Relaxed point defects in AlGaN2 (Pna21)

Each is one defect in a periodic cell, named by the atoms that it adds and removes. Nearby atoms may have rearranged, and its site needn't be the most stable one. Unless it was free, the lattice is the bulk crystal's, which may come from another functional.

Ga in place of one N atom (Al16Ga17N31, charge +6), loosely relaxed in r2SCAN:
64
Lattice="-5.4444 -6.2825 5.0919 5.4444 -6.2825 5.0919 -5.4444 6.2825 5.0919" pbc="T T T"
N 0.485 -2.301 1.963
Al -0.614 -1.184 2.83
N -3.092 -5.462 4.434
N -3.137 -2.389 4.44
N -0.449 -3.949 4.521
N 2.295 -5.46 4.57
N -0.455 -0.733 4.568
N -3.226 0.824 4.561
Al 3.043 -3.767 4.943
Al 0.44 -5.493 5.127
Al -2.244 -3.933 5.08
Ga -4.977 -2.359 5.106
Al -5.02 0.787 5.116
Ga -4.978 3.928 5.114
Ga 0.451 -2.375 5.159
Ga -2.335 -0.774 5.166
Al -2.345 2.354 5.156
Ga 4.226 -5.542 5.922
N 3.234 -4.007 6.929
N -2.226 -7.096 7.042
N 3.289 -6.99 7.002
N 0.417 -5.531 7.005
N -2.295 -3.904 6.969
N -4.998 0.754 7
N -2.341 2.415 7.042
N 0.492 -8.587 7.081
N -4.967 -2.329 7.051
N 0.494 -2.334 7.092
N -2.283 -0.844 7.117
Al -3.194 -8.578 7.631
Al -3.195 -2.412 7.613
Al -0.507 -0.86 7.58
Al 2.247 -8.681 7.661
Al -0.427 -7.063 7.666
Ga -0.438 -3.929 7.671
Al -5.852 -0.751 7.656
Ga -3.193 0.787 7.654
Ga -5.858 2.319 7.662
Ga -2.838 -5.494 7.782
Ga 2.152 -5.496 7.756
Ga -6.044 -3.566 7.901
N -3.218 -8.566 9.506
N -0.42 -7.05 9.544
N -3.231 -2.514 9.494
N -8.586 -2.389 9.536
N -5.834 -0.756 9.54
N -3.212 -5.464 9.65
N -0.48 -3.943 9.612
N -0.47 -0.685 9.606
N -0.52 -10.32 9.686
N -5.959 -3.979 9.717
Ga -2.429 -0.96 9.978
Ga -2.228 -7.074 10.202
Al -2.246 -3.928 10.202
Ga -5.007 -2.337 10.238
Ga -7.675 -0.78 10.174
Al -4.985 -5.5 10.268
N -2.187 -7.153 12.137
N -2.242 -3.837 12.067
N -4.99 -5.527 12.284
Ga -2.962 -5.497 12.646
Ga -5.977 -3.835 12.637
Al -3.189 -8.597 12.759
Al -4.85 -5.47 14.308

Ga in place of one N atom (Al16Ga17N31, charge -2), loosely relaxed in r2SCAN:
64
Lattice="-5.4444 -6.2825 5.0919 5.4444 -6.2825 5.0919 -5.4444 6.2825 5.0919" pbc="T T T"
N 0.479 -2.322 1.975
Al -0.452 -0.834 2.571
N -3.073 -2.389 4.291
N 2.228 -5.471 4.497
N -3.223 -5.41 4.543
N -0.472 -3.934 4.53
N -0.408 -0.766 4.45
N -3.224 0.786 4.54
Ga -4.993 -2.363 4.874
Al 0.454 -5.46 5.117
Al -5.015 -5.449 5.11
Al -2.279 -3.881 5.115
Al 3.178 -3.936 5.085
Ga 0.481 -2.35 5.131
Ga -2.264 -0.824 5.106
Al -5.016 0.744 5.111
Al -2.322 2.335 5.123
Ga -4.973 3.926 5.108
N -5.033 -5.662 6.977
N 0.447 -5.557 6.974
N 3.027 -3.976 6.972
N -2.14 -3.927 7.001
N -5.061 0.855 6.995
N -2.374 2.392 6.987
N -2.297 -7.105 7.061
N 3.223 -7.096 7.053
Ga -4.94 -2.336 7.073
N 0.526 -2.313 7.084
N -2.099 -0.773 7.062
Al 2.264 -8.632 7.528
Al -0.482 -7.069 7.535
Ga -3.21 -5.445 7.633
Ga -3.216 0.734 7.634
Al -3.19 -8.635 7.662
Ga 2.228 -5.556 7.671
Ga -6.025 -4.11 7.712
Ga -0.357 -3.957 7.665
Al -2.89 -2.357 7.742
Al -0.356 -0.754 7.657
Al -6.029 -0.585 7.734
Ga -5.919 2.413 7.671
N -0.469 -6.969 9.39
N -0.538 -10.304 9.454
N -8.582 -2.394 9.528
N -0.38 -0.741 9.535
N -3.137 -8.667 9.552
N -3.208 -5.439 9.596
N -0.446 -3.971 9.616
N -3.019 -2.382 9.636
N -5.947 -0.645 9.627
N -5.991 -4.046 9.71
Ga -4.987 -2.351 9.952
Ga -2.232 -7.052 10.191
Al -4.987 -5.518 10.2
Al -2.234 -3.952 10.208
Ga -7.763 -0.76 10.222
Ga -2.213 -0.741 10.206
N -4.982 -2.317 12.044
N -4.998 -5.515 12.064
N -2.285 -3.897 12.073
N -2.342 -7.009 12.16
Ga -5.951 -3.926 12.616
Al -3.108 -8.639 12.725
Ga -3.227 -5.429 12.767

Ga in place of one N atom (Al16Ga17N31, charge -4), loosely relaxed in r2SCAN:
64
Lattice="-5.4444 -6.2825 5.0919 5.4444 -6.2825 5.0919 -5.4444 6.2825 5.0919" pbc="T T T"
N 0.449 -2.404 1.996
Al -0.501 -0.913 2.655
N -3.21 -2.385 4.378
N 2.244 -5.464 4.52
N -0.451 -4.009 4.467
N -3.214 0.827 4.508
N -0.53 -0.854 4.558
Al -4.951 -5.488 4.85
Al -2.284 -3.916 4.989
Al 0.463 -5.502 5.101
Al 3.169 -3.924 5.091
Ga -5.002 -2.412 5.12
Al -5.011 0.788 5.082
Al -2.345 2.393 5.133
Ga -4.992 3.992 5.137
Ga 0.433 -2.414 5.157
Ga -2.347 -0.832 5.151
N -2.081 -3.485 6.721
N -2.08 -7.356 6.901
N 3.176 -7.131 7.046
N 0.512 -5.545 6.96
N 3.097 -3.849 6.972
N -5.049 0.743 6.961
N -2.405 2.388 6.997
N 0.5 -8.591 7.052
Ga -4.658 -5.529 7.088
N 0.504 -2.321 7.083
N -4.974 -2.208 7.055
N -2.327 -0.769 7.083
Al -3.21 -8.596 7.627
Al 2.248 -8.637 7.62
Al -0.445 -7.029 7.647
Ga 2.318 -5.489 7.63
Al -3.195 -2.366 7.603
Al -5.901 -0.756 7.647
Al -0.516 -0.823 7.571
Ga -5.919 2.317 7.628
Ga -0.527 -4.003 7.684
Ga -5.936 -3.838 7.706
Ga -3.23 0.799 7.657
Ga -2.554 -5.458 7.86
N -8.587 0.836 9.345
N -0.469 -0.775 9.436
N -0.536 -10.223 9.503
N -3.167 -8.679 9.522
N -0.397 -7.064 9.547
N -8.628 -2.375 9.52
N -3.153 -2.421 9.507
N -5.839 -0.727 9.514
N -6.013 -3.888 9.726
N -0.426 -3.911 9.67
Al -5.079 -5.514 10.104
Ga -7.726 -0.745 10.133
Ga -2.239 -7.111 10.216
N -3.24 -5.506 10.204
Al -2.249 -3.947 10.183
Ga -4.993 -2.335 10.205
Ga -2.247 -0.8 10.177
N -5.18 -5.526 12.072
N -2.261 -3.802 12.073
N -2.202 -7.18 12.172
Ga -3.224 -5.497 12.422
Al -3.193 -8.629 12.747
Ga -5.985 -3.88 12.651

Ga in place of one N atom (Al16Ga17N31, charge +3, atomic moments summing to 0.7 μB), relaxed in r2SCAN:
64
Lattice="-5.4444 -6.2825 5.0919 5.4444 -6.2825 5.0919 -5.4444 6.2825 5.0919" pbc="T T T"
N 0.486 -2.3 1.971
Al -0.531 -0.948 2.682
N 2.237 -5.465 4.519
N -0.497 -3.973 4.526
N -3.15 -2.398 4.455
N -0.422 -0.736 4.51
N -3.219 0.824 4.503
N -3.32 -5.451 4.651
Al 0.449 -5.497 5.109
Al -2.268 -3.906 5.119
Al 3.153 -3.936 5.091
Ga 0.475 -2.392 5.105
Ga -4.984 -2.346 5.09
Ga -2.311 -0.771 5.101
Al -4.999 0.795 5.108
Al -2.323 2.351 5.091
Ga -4.99 3.938 5.096
Ga -4.581 -5.322 6.396
N 0.537 -8.572 7.025
N 0.433 -5.53 6.993
N -2.334 -3.938 7.026
N 3.101 -3.869 6.984
N 0.472 -2.357 7.043
N -2.3 -0.85 7.038
N -5.023 0.753 6.994
N -2.365 2.382 6.962
N -2.138 -7.188 7.09
N 3.222 -7.088 7.071
N -4.976 -2.307 7.062
Ga 2.256 -5.488 7.649
Al -0.549 -0.93 7.558
Al -3.176 -8.645 7.663
Al 2.285 -8.633 7.666
Al -0.364 -7.072 7.661
Ga -0.431 -3.948 7.667
Ga -6.041 -3.773 7.716
Al -3.197 -2.374 7.67
Al -5.884 -0.762 7.668
Ga -3.199 0.766 7.658
Ga -5.876 2.341 7.668
Ga -2.839 -5.615 7.92
N -0.527 -10.18 9.503
N -3.155 -8.676 9.543
N -0.42 -7.023 9.548
N -8.608 -2.379 9.547
N -3.142 -2.39 9.547
N -0.463 -0.779 9.471
N -5.887 -0.732 9.543
N -5.933 -3.966 9.649
N -0.485 -3.955 9.618
N -3.176 -5.471 9.783
Ga -2.221 -7.138 10.25
Al -2.248 -3.88 10.235
Ga -4.965 -2.319 10.173
Ga -7.697 -0.814 10.222
Ga -2.268 -0.771 10.195
Al -5.004 -5.489 10.255
N -2.266 -3.861 12.12
N -2.232 -7.128 12.199
N -5.047 -5.529 12.258
Ga -3.07 -5.491 12.613
Ga -6.016 -3.737 12.606
Al -3.207 -8.632 12.762
Al -5.099 -5.462 14.216

Ga in place of one N atom (Al16Ga17N31, charge +1, atomic moments summing to 0.6 μB), loosely relaxed in r2SCAN:
64
Lattice="-5.4444 -6.2825 5.0919 5.4444 -6.2825 5.0919 -5.4444 6.2825 5.0919" pbc="T T T"
N 0.485 -2.379 1.978
Al -0.494 -0.96 2.628
N 2.243 -5.461 4.521
N -0.5 -3.979 4.533
N -3.149 -2.409 4.458
N -0.424 -0.738 4.487
N -3.21 0.827 4.494
N -3.297 -5.452 4.617
Al 0.452 -5.495 5.12
Al 3.156 -3.918 5.096
Ga -4.987 -2.358 5.11
Ga 0.475 -2.387 5.095
Ga -2.303 -0.776 5.084
Al -4.989 0.793 5.11
Al -2.312 2.362 5.077
Ga -4.993 3.94 5.105
Al -2.281 -3.922 5.156
Ga -4.792 -5.468 6.591
N -2.365 2.382 6.947
N 0.548 -8.576 7.02
N 0.453 -5.529 7
N -2.244 -3.893 7.043
N 3.075 -3.833 6.983
N 0.491 -2.331 7.027
N -2.296 -0.836 7.019
N -5.018 0.754 6.994
N -2.097 -7.205 7.095
N 3.208 -7.117 7.076
N -4.962 -2.234 7.067
Al -0.538 -0.906 7.536
Ga 2.283 -5.48 7.635
Ga -5.992 -3.782 7.649
Ga -3.193 0.772 7.65
Al -3.167 -8.636 7.651
Al 2.284 -8.649 7.669
Al -0.357 -7.073 7.666
Ga -0.416 -3.931 7.669
Al -3.183 -2.378 7.657
Al -5.885 -0.747 7.671
Ga -5.886 2.319 7.675
Ga -2.948 -5.599 7.851
N -0.499 -0.836 9.409
N -0.555 -10.142 9.456
N -3.155 -8.665 9.535
N -8.609 -2.367 9.548
N -3.144 -2.397 9.541
N -5.886 -0.722 9.548
N -0.403 -7.023 9.552
N -5.935 -3.952 9.648
N -0.47 -3.961 9.624
N -3.157 -5.469 9.789
Ga -2.219 -7.111 10.239
Al -4.989 -5.482 10.228
Al -2.243 -3.896 10.227
Ga -4.968 -2.322 10.166
Ga -7.708 -0.793 10.248
Ga -2.265 -0.785 10.198
N -2.269 -3.871 12.117
N -2.229 -7.108 12.197
N -5.055 -5.522 12.262
Ga -6.003 -3.755 12.597
Ga -3.102 -5.486 12.666
Al -3.201 -8.607 12.76
Al -5.131 -5.472 14.368

Ga in place of one N atom (Al16Ga17N31, charge +5, atomic moments summing to 0.6 μB), loosely relaxed in r2SCAN:
64
Lattice="-5.4444 -6.2825 5.0919 5.4444 -6.2825 5.0919 -5.4444 6.2825 5.0919" pbc="T T T"
Ga -0.843 0.769 1.06
N 0.481 -2.313 1.968
Al -0.578 -1.129 2.817
N -3.101 -5.46 4.424
N -3.151 -2.387 4.438
N 2.216 -5.458 4.519
N -0.477 -3.947 4.517
N -3.227 0.823 4.54
N -0.445 -0.744 4.577
Al 3.061 -3.867 4.99
Al 0.415 -5.495 5.104
Al -2.265 -3.925 5.082
Ga -4.986 -2.36 5.105
Al -5.025 0.785 5.102
Al -2.343 2.353 5.141
Ga -4.986 3.928 5.107
Ga 0.463 -2.395 5.154
Ga -2.334 -0.775 5.152
N 3.215 -3.989 6.944
N -2.252 -7.099 7.048
N 3.271 -7.009 7.016
N 0.41 -5.532 6.99
N -2.316 -3.897 6.977
N -5.024 0.748 6.984
N -2.347 2.404 7.022
N 0.486 -8.577 7.08
N -4.965 -2.324 7.059
N 0.49 -2.346 7.089
N -2.283 -0.833 7.094
Al -3.195 -8.605 7.645
Al -3.19 -2.382 7.638
Al -0.514 -0.872 7.582
Ga -3.219 0.783 7.649
Al 2.254 -8.663 7.655
Al -0.444 -7.055 7.659
Ga 2.167 -5.498 7.72
Ga -0.453 -3.939 7.666
Al -5.871 -0.763 7.652
Ga -5.875 2.322 7.657
Ga -2.925 -5.493 7.756
Ga -5.989 -3.636 7.891
N -3.19 -8.628 9.523
N -0.428 -7.051 9.536
N -8.598 -2.393 9.532
N -3.193 -2.437 9.519
N -5.867 -0.76 9.536
N -3.221 -5.459 9.647
N -0.486 -3.946 9.607
N -0.457 -0.684 9.598
N -0.511 -10.32 9.674
N -5.947 -3.969 9.731
Ga -2.396 -0.846 10.061
Ga -2.24 -7.092 10.185
Al -2.256 -3.904 10.188
Ga -4.99 -2.317 10.232
Ga -7.699 -0.788 10.174
Al -4.99 -5.501 10.278
N -2.201 -7.154 12.123
N -2.256 -3.838 12.057
N -4.996 -5.529 12.279
Ga -2.964 -5.498 12.634
Ga -5.987 -3.827 12.631
Al -3.178 -8.62 12.748
Al -4.86 -5.471 14.275

Ga in place of one N atom (Al16Ga17N31, charge -1, atomic moments summing to 0.6 μB), loosely relaxed in r2SCAN:
64
Lattice="-5.4444 -6.2825 5.0919 5.4444 -6.2825 5.0919 -5.4444 6.2825 5.0919" pbc="T T T"
N 0.48 -2.317 1.971
Al -0.451 -0.823 2.568
N -3.072 -2.391 4.3
N -0.409 -0.766 4.446
N 2.226 -5.469 4.499
N -3.213 -5.425 4.536
N -0.474 -3.946 4.528
N -3.226 0.79 4.534
Ga -4.993 -2.369 4.808
Al -5.012 -5.461 5.1
Al 0.457 -5.464 5.121
Al -2.278 -3.886 5.102
Al 3.177 -3.937 5.081
Ga 0.477 -2.352 5.123
Ga -2.26 -0.814 5.096
Al -5.015 0.753 5.098
Al -2.324 2.336 5.125
Ga -4.977 3.924 5.105
N 0.467 -8.602 6.981
N -5.033 -5.629 6.979
N 0.415 -5.543 6.976
N 3.021 -3.975 6.972
N -2.222 -3.876 7
Ga -4.938 -2.369 7.02
N -5.043 0.842 6.989
N -2.362 2.403 6.987
N -2.293 -7.099 7.057
N 3.217 -7.093 7.058
N 0.511 -2.312 7.078
N -2.099 -0.746 7.056
Al 2.276 -8.639 7.536
Al -0.486 -7.067 7.545
Ga -3.208 -5.457 7.638
Ga -3.198 0.763 7.636
Al -3.187 -8.629 7.661
Ga 2.208 -5.554 7.668
Ga -6.065 -4.12 7.734
Ga -0.4 -3.941 7.657
Al -0.353 -0.749 7.656
Ga -5.912 2.415 7.667
Al -2.878 -2.278 7.778
Al -5.987 -0.556 7.765
N -0.467 -6.974 9.401
N -0.535 -10.314 9.451
N -8.586 -2.397 9.526
N -0.39 -0.747 9.536
N -3.139 -8.668 9.55
N -3.204 -5.444 9.596
N -0.457 -3.968 9.608
N -3.042 -2.379 9.641
N -5.924 -0.677 9.622
N -5.986 -4.044 9.718
Ga -4.986 -2.367 10.029
Ga -2.236 -7.057 10.179
Al -4.983 -5.526 10.199
Al -2.239 -3.954 10.207
Ga -7.759 -0.773 10.218
Ga -2.218 -0.734 10.218
N -4.97 -5.528 12.064
N -2.278 -3.907 12.072
N -2.274 -7.06 12.159
Ga -5.941 -3.943 12.617
Al -3.132 -8.651 12.727
Ga -3.197 -5.456 12.76

Ga in place of one N atom (Al16Ga17N31, charge -3, atomic moments summing to 0.6 μB), loosely relaxed in r2SCAN:
64
Lattice="-5.4444 -6.2825 5.0919 5.4444 -6.2825 5.0919 -5.4444 6.2825 5.0919" pbc="T T T"
N 0.448 -2.425 1.987
Al -0.533 -0.952 2.654
N -3.187 -2.409 4.428
N 2.241 -5.461 4.523
N -0.467 -3.999 4.505
N -3.212 0.829 4.505
N -0.513 -0.853 4.553
Al -4.978 -5.487 4.837
Al 0.46 -5.501 5.112
Al -2.286 -3.938 5.064
Al 3.177 -3.921 5.084
Ga -5.005 -2.415 5.123
Ga 0.458 -2.402 5.134
Ga -2.334 -0.813 5.135
Al -5.009 0.788 5.085
Al -2.335 2.387 5.123
Ga -5.004 3.987 5.123
N -2.13 -3.661 6.877
N -2.094 -7.312 6.952
N 0.492 -5.535 6.98
N 3.082 -3.832 6.968
N -5.045 0.749 6.968
N -2.388 2.376 6.988
N 0.503 -8.595 7.058
N 3.146 -7.158 7.057
Ga -4.769 -5.513 7.063
N 0.507 -2.305 7.063
N -4.967 -2.195 7.061
N -2.307 -0.79 7.067
Al -0.494 -0.798 7.541
Al -3.203 -8.616 7.627
Ga 2.322 -5.489 7.627
Al -3.19 -2.363 7.628
Al 2.241 -8.659 7.654
Al -0.426 -7.048 7.655
Ga -0.436 -3.94 7.668
Ga -5.957 -3.8 7.714
Al -5.903 -0.747 7.65
Ga -3.222 0.788 7.657
Ga -5.922 2.308 7.656
Ga -2.705 -5.478 7.812
N -0.47 -0.78 9.404
N -8.588 0.828 9.406
N -0.535 -10.216 9.469
N -3.159 -8.671 9.519
N -0.394 -7.057 9.547
N -8.63 -2.375 9.525
N -3.15 -2.401 9.525
N -5.851 -0.722 9.522
N -0.455 -3.932 9.636
N -6.001 -3.872 9.722
N -3.167 -5.468 9.924
Al -5.036 -5.501 10.023
Ga -2.231 -7.098 10.207
Al -2.25 -3.907 10.218
Ga -4.985 -2.322 10.21
Ga -7.723 -0.758 10.163
Ga -2.239 -0.787 10.187
N -5.093 -5.528 12.014
N -2.28 -3.841 12.09
N -2.22 -7.139 12.158
Ga -3.206 -5.496 12.539
Ga -5.965 -3.897 12.62
Al -3.192 -8.613 12.744

Al in place of one N atom (Al17Ga16N31, charge +2), loosely relaxed in r2SCAN:
64
Lattice="-5.4444 -6.2825 5.0919 5.4444 -6.2825 5.0919 -5.4444 6.2825 5.0919" pbc="T T T"
N 0.488 -2.304 1.959
Al -0.35 -0.755 2.609
N -3.143 -2.382 4.434
N 2.237 -5.472 4.515
N -0.474 -3.965 4.514
N -0.416 -0.719 4.502
N -3.226 0.829 4.494
N -3.333 -5.432 4.691
Al 0.45 -5.497 5.11
Al -2.232 -3.878 5.052
Al 3.155 -3.94 5.098
Ga 0.471 -2.367 5.095
Ga -4.978 -2.323 5.099
Ga -2.292 -0.761 5.075
Al -5.005 0.8 5.103
Al -2.311 2.351 5.078
Ga -5.005 3.927 5.094
Al -4.192 -4.917 6.425
N 0.577 -8.575 7.024
N 0.417 -5.535 6.99
N -2.498 -3.98 6.972
N 3.07 -3.846 6.978
N 0.423 -2.384 7.041
N -2.302 -0.858 7.021
N -5.038 0.769 6.991
N -2.346 2.338 6.954
N -2.08 -7.3 7.088
N 3.292 -7.049 7.077
N -4.996 -2.239 7.065
Al -3.173 -8.708 7.64
Al 2.336 -8.594 7.647
Ga 2.259 -5.474 7.635
Ga -0.533 -3.99 7.642
Ga -6.004 -3.877 7.626
Al -0.559 -0.93 7.567
Ga -3.205 0.749 7.648
Al -0.355 -7.087 7.662
Al -3.231 -2.352 7.667
Al -5.903 -0.745 7.686
Ga -5.872 2.375 7.65
Ga -3.126 -5.994 8.044
N -0.52 -10.172 9.51
N -3.153 -8.678 9.537
N -3.147 -2.393 9.543
N -0.482 -0.812 9.455
N -0.419 -7.022 9.55
N -5.935 -3.959 9.643
N -0.509 -3.965 9.593
N -8.621 -2.382 9.553
N -5.898 -0.721 9.555
N -3.171 -5.506 9.897
Al -2.261 -3.896 10.223
Ga -4.98 -2.326 10.165
Ga -7.711 -0.816 10.247
Ga -2.263 -0.777 10.208
Ga -2.196 -7.168 10.303
Al -5.022 -5.478 10.278
N -2.26 -3.85 12.118
N -2.256 -7.132 12.238
N -5.058 -5.531 12.29
Ga -3.099 -5.476 12.575
Ga -5.994 -3.738 12.623
Al -3.238 -8.646 12.773
Al -5.118 -5.492 14.293

Al in place of one N atom (Al17Ga16N31, charge +4), loosely relaxed in r2SCAN:
64
Lattice="-5.4444 -6.2825 5.0919 5.4444 -6.2825 5.0919 -5.4444 6.2825 5.0919" pbc="T T T"
N 0.451 -2.312 1.959
Al -0.466 -0.786 2.566
N -3.27 -5.488 4.517
N 2.194 -5.456 4.492
N -0.519 -3.974 4.525
N -0.46 -0.735 4.454
N -3.269 0.853 4.513
N -3.235 -2.389 4.611
Ga -5.182 -2.364 4.905
Al -5.072 -5.538 5.047
Al 0.42 -5.521 5.037
Ga -2.275 -0.713 5.042
Al -2.295 -3.99 5.065
Al 3.092 -3.921 5.067
Ga 0.422 -2.355 5.066
Al -5.07 0.825 5.052
Al -2.311 2.377 5.077
Ga -4.955 3.93 5.131
N 0.448 -5.612 6.925
N -5.057 -5.535 6.942
Al -3.515 -2.351 6.86
N -5.054 0.752 6.943
N -2.278 -7.09 7.037
N 3.097 -3.873 6.958
N -2.326 -3.809 7.022
N -2.342 2.374 6.961
N 0.453 -8.6 7.059
N 3.176 -7.104 7.146
N 0.392 -2.316 7.064
N -2.271 -0.92 7.094
Ga -0.375 -4.065 7.464
Al -0.384 -0.646 7.47
Al -3.196 -8.638 7.626
Al -0.498 -7.084 7.601
Ga -3.22 -5.495 7.64
Ga -5.979 -3.967 7.606
Al -6.019 -0.67 7.642
Ga -3.218 0.778 7.641
Al 2.221 -8.638 7.686
Ga 2.253 -5.486 7.662
Ga -5.92 2.375 7.659
Al -1.673 -2.36 8.528
N -0.574 -0.857 9.412
N -3.202 -8.672 9.514
N -0.507 -6.992 9.502
N -5.959 -3.93 9.546
N -0.628 -3.858 9.495
N -8.631 -2.387 9.514
N -5.9 -0.769 9.487
N -0.565 -10.289 9.56
N -3.252 -5.462 9.584
N -3.14 -2.392 9.612
Al -5.027 -5.459 10.125
Ga -2.35 -7.068 10.159
Ga -5.005 -2.354 10.165
Ga -7.742 -0.8 10.181
Al -2.393 -4 10.318
Ga -2.388 -0.7 10.331
N -5.008 -5.443 12.008
N -2.305 -7.109 12.119
N -2.323 -3.888 12.168
Al -3.216 -8.632 12.729
Ga -5.964 -3.905 12.681
Ga -3.215 -5.495 12.755

Al in place of one N atom (Al17Ga16N31, charge +6), loosely relaxed in r2SCAN:
64
Lattice="-5.4444 -6.2825 5.0919 5.4444 -6.2825 5.0919 -5.4444 6.2825 5.0919" pbc="T T T"
N 0.521 -2.086 1.87
Al -0.713 -1.073 2.802
N 2.3 -5.428 4.54
N -0.503 -3.94 4.519
N -3.165 -2.382 4.461
N -3.234 0.859 4.528
N -3.262 -5.546 4.643
N -0.457 -0.72 4.555
Ga -5.149 3.688 4.948
Al 0.526 -5.438 5.097
Al -2.312 -3.908 5.126
Al 3.172 -3.898 5.137
Ga -4.994 -2.337 5.088
Al -5.013 0.748 5.082
Al -2.345 2.384 5.135
Ga 0.451 -2.36 5.161
Ga -2.346 -0.752 5.165
Al -4.064 -7.023 5.796
N 0.446 -8.537 7.025
N -2.415 -7.039 6.966
N 0.409 -5.519 6.968
N -2.325 -3.865 7.005
N 3.128 -3.862 7.041
N -4.948 -2.314 7.048
N -4.996 0.817 6.963
N -2.378 2.444 6.993
N 3.154 -7.08 7.092
N 0.465 -2.32 7.11
N -2.269 -0.796 7.104
Al -0.438 -7.029 7.637
Ga -0.454 -3.94 7.59
Al -0.51 -0.848 7.618
Al -5.813 -0.729 7.579
Al 2.199 -8.615 7.677
Ga 2.229 -5.476 7.684
Al -3.172 -2.326 7.684
Ga -3.18 0.813 7.686
Ga -5.931 2.3 7.681
Al -3.19 -8.647 7.75
Ga -6.077 -3.598 7.804
Ga -2.857 -5.401 7.887
N -0.478 -7.031 9.516
N -5.674 -0.716 9.456
N -0.538 -10.135 9.55
N -3.185 -8.656 9.594
N -0.589 -4.089 9.55
N -3.08 -2.363 9.562
N -8.656 -2.262 9.626
N -3.258 -5.456 9.715
N -5.948 -3.918 9.669
N -0.305 -0.741 9.65
Ga -7.388 -0.762 9.998
Ga -2.263 -7.098 10.243
Ga -4.884 -2.327 10.197
Ga -2.246 -0.737 10.241
Al -5.053 -5.464 10.282
Al -2.315 -3.899 10.251
N -2.301 -3.844 12.129
N -2.204 -7.104 12.211
N -5.046 -5.482 12.312
Ga -3.088 -5.493 12.657
Ga -6.036 -3.731 12.661
Al -3.209 -8.594 12.767
Al -5.059 -5.344 14.35

Al in place of one N atom (Al17Ga16N31, charge -2), loosely relaxed in r2SCAN:
64
Lattice="-5.4444 -6.2825 5.0919 5.4444 -6.2825 5.0919 -5.4444 6.2825 5.0919" pbc="T T T"
N 0.453 -2.421 1.992
Al -0.578 -0.993 2.682
N 2.247 -5.463 4.539
N -0.475 -3.996 4.53
N -3.168 -2.435 4.465
N -3.2 0.829 4.507
N -0.498 -0.854 4.568
Al -4.998 -5.487 4.688
Al 0.464 -5.498 5.134
Al -2.284 -3.966 5.119
Al 3.188 -3.921 5.091
Ga -5.005 -2.425 5.13
Ga 0.481 -2.407 5.124
Ga -2.333 -0.806 5.128
Al -4.99 0.789 5.099
Al -2.334 2.385 5.123
Ga -5.005 3.991 5.124
Al -4.983 -5.491 6.94
N 0.508 -8.611 7.049
N 0.466 -5.533 7.014
N -2.142 -3.822 6.998
N 3.043 -3.811 6.976
N 0.515 -2.295 7.047
N -5.031 0.757 6.98
N -2.39 2.392 6.983
N -2.102 -7.176 7.056
N 3.106 -7.189 7.07
N -4.956 -2.178 7.069
N -2.303 -0.812 7.056
Al -0.49 -0.8 7.496
Al -3.193 -8.599 7.642
Ga 2.331 -5.493 7.634
Al -3.178 -2.383 7.643
Al 2.234 -8.695 7.674
Al -0.367 -7.09 7.66
Ga -0.368 -3.895 7.669
Al -5.893 -0.731 7.662
Ga -3.21 0.784 7.667
Ga -5.914 2.304 7.671
Ga -2.951 -5.496 7.757
Ga -6.002 -3.73 7.76
N -0.542 -10.193 9.417
N -0.475 -0.807 9.354
N -8.576 0.823 9.418
N -3.148 -8.668 9.523
N -0.381 -7.043 9.54
N -3.139 -2.4 9.529
N -5.854 -0.719 9.543
N -0.446 -3.949 9.62
N -8.615 -2.353 9.553
N -3.097 -5.465 9.754
N -5.988 -3.864 9.751
Al -5.007 -5.497 9.989
Ga -2.21 -7.107 10.202
Al -2.23 -3.895 10.208
Ga -4.959 -2.311 10.206
Ga -2.222 -0.787 10.199
Ga -7.71 -0.744 10.201
N -5.042 -5.529 11.992
N -2.212 -7.125 12.145
N -2.275 -3.861 12.076
Ga -3.169 -5.499 12.572
Ga -5.965 -3.897 12.574
Al -3.193 -8.586 12.759

Al in place of one N atom (Al17Ga16N31, charge -4), loosely relaxed in r2SCAN:
64
Lattice="-5.4444 -6.2825 5.0919 5.4444 -6.2825 5.0919 -5.4444 6.2825 5.0919" pbc="T T T"
N 0.446 -2.404 2.001
Al -0.511 -0.914 2.666
N -3.212 -2.389 4.379
N 2.242 -5.465 4.518
N -0.451 -4.012 4.467
N -3.217 0.827 4.506
N -0.535 -0.856 4.57
Al -4.965 -5.489 4.778
Al -2.283 -3.917 4.989
Al 0.462 -5.503 5.102
Al 3.164 -3.925 5.09
Ga -5.005 -2.421 5.125
Al -5.013 0.788 5.083
Al -2.351 2.392 5.132
Ga -4.993 4.002 5.144
Ga 0.432 -2.418 5.155
Ga -2.357 -0.833 5.15
N -2.072 -3.483 6.722
N -2.079 -7.349 6.908
N 0.501 -8.589 7.047
N 3.171 -7.132 7.045
N 0.512 -5.543 6.961
N 3.092 -3.85 6.971
N -5.051 0.742 6.961
N -2.414 2.392 6.994
Al -4.59 -5.507 7.075
N 0.509 -2.319 7.079
N -4.974 -2.206 7.057
N -2.336 -0.769 7.079
Al -3.214 -8.592 7.631
Al 2.247 -8.64 7.62
Al -0.434 -7.033 7.648
Ga 2.317 -5.49 7.63
Al -3.197 -2.37 7.604
Al -5.901 -0.757 7.649
Al -0.525 -0.829 7.558
Ga -5.919 2.316 7.629
Ga -0.509 -3.989 7.686
Ga -5.942 -3.852 7.708
Ga -3.233 0.8 7.656
Ga -2.509 -5.459 7.909
N -8.579 0.836 9.33
N -0.483 -0.786 9.42
N -0.549 -10.215 9.486
N -3.171 -8.678 9.524
N -8.628 -2.372 9.523
N -3.156 -2.424 9.506
N -5.84 -0.727 9.516
N -0.396 -7.068 9.55
N -6.016 -3.888 9.737
N -0.42 -3.906 9.676
Al -5.085 -5.516 10.111
Ga -7.726 -0.742 10.132
Ga -2.237 -7.12 10.223
N -3.243 -5.508 10.23
Al -2.247 -3.944 10.187
Ga -4.992 -2.335 10.201
Ga -2.251 -0.803 10.176
N -5.182 -5.526 12.088
N -2.259 -3.798 12.073
N -2.199 -7.184 12.173
Ga -3.219 -5.497 12.414
Ga -5.993 -3.873 12.636
Al -3.191 -8.628 12.75
